Relaxed structures from a DFT study of the aqueous cleavage of the Si-O bond of Si(OSiH3)2(OH)-OSiH3 (a cluster model of SiO2) by F⁻; 3 further explicit waters

They can include metastable forms and fragments. Learned potentials proposed many of the starting structures.

The reactants' complex (1 F, 16 H, 7 O and 4 Si atoms, charge -1, singlet), relaxed in B3LYP-D4 in a continuum of water:
28
pbc="F F F"
O -0.199 1.577 1.506
Si 0.723 0.591 0.633
O 2.25 1.137 0.73
Si 3.855 0.786 0.61
O 0.272 0.565 -0.947
Si 0.427 1.481 -2.32
O 0.644 -0.943 1.16
Si 0.926 -2.546 0.911
F -2.662 1.307 1.402
O -2.901 -1.28 1.271
O -1.934 -1.337 -1.32
O -3.214 1.33 -1.203
H -1.218 1.475 1.473
H 4.558 1.387 1.767
H 4.385 1.357 -0.65
H 4.046 -0.685 0.611
H 1.85 1.504 -2.736
H -0.036 2.865 -2.064
H -0.4 0.846 -3.368
H 2.082 -2.966 1.737
H 1.221 -2.795 -0.52
H -0.279 -3.303 1.318
H -2.303 -1.671 1.925
H -2.816 -0.293 1.393
H -1.114 -0.817 -1.254
H -2.253 -1.4 -0.387
H -3.025 1.382 -0.233
H -2.883 0.444 -1.444

The products' complex (1 F, 16 H, 7 O and 4 Si atoms, charge -1, singlet), relaxed in B3LYP-D4 in a continuum of water:
28
pbc="F F F"
O -0.186 -0.792 0.891
Si -1.647 -0.578 0.329
O -1.923 -1.286 -1.113
Si -1.262 -1.986 -2.448
O -2.101 0.983 0.219
Si -1.633 2.557 0.328
O 1.844 0.243 -0.306
Si 1.577 0.969 -1.761
F -2.752 -1.244 1.313
O 0.316 0.422 3.227
O 0.833 -3.283 0.658
O 2.566 1.621 2.051
H 1.045 -0.184 0.163
H 0.215 -2.022 -2.33
H -1.785 -3.367 -2.575
H -1.643 -1.198 -3.643
H -2.021 3.255 -0.92
H -2.316 3.187 1.482
H -0.165 2.647 0.51
H 2.259 0.225 -2.851
H 2.11 2.354 -1.728
H 0.12 1.014 -2.053
H 0.117 -0.081 2.388
H 0.493 -0.258 3.894
H 1.229 -3.292 -0.225
H 0.46 -2.367 0.752
H 1.821 1.253 2.577
H 2.429 1.208 1.172

An intermediate (1 F, 16 H, 7 O and 4 Si atoms, charge -1, singlet), relaxed in B3LYP-D4 in a continuum of water:
28
pbc="F F F"
O 1.412 0.95 0.527
Si 0.48 -0.021 -0.492
O 0.795 -0.141 -2.131
Si 1.71 -1.136 -3.063
O -0.726 -0.969 0.166
Si -0.743 -2.479 0.816
O -0.649 1.298 -0.779
Si -1.146 1.961 -2.191
F 1.647 -1.285 -0.184
O -2.107 1.808 1.452
O 1.623 -0.07 3.068
O -1.149 0.228 3.558
H 1.053 1.846 0.607
H 1.318 -2.558 -2.898
H 3.158 -0.992 -2.771
H 1.473 -0.741 -4.473
H -2.134 -2.738 1.265
H -0.377 -3.509 -0.189
H 0.159 -2.606 1.987
H -1.814 0.98 -3.086
H -0.042 2.612 -2.942
H -2.141 3.012 -1.846
H -1.99 2.749 1.648
H -1.578 1.65 0.629
H 1.789 -1.02 2.968
H 1.621 0.28 2.144
H -1.457 0.781 2.805
H -0.186 0.111 3.405
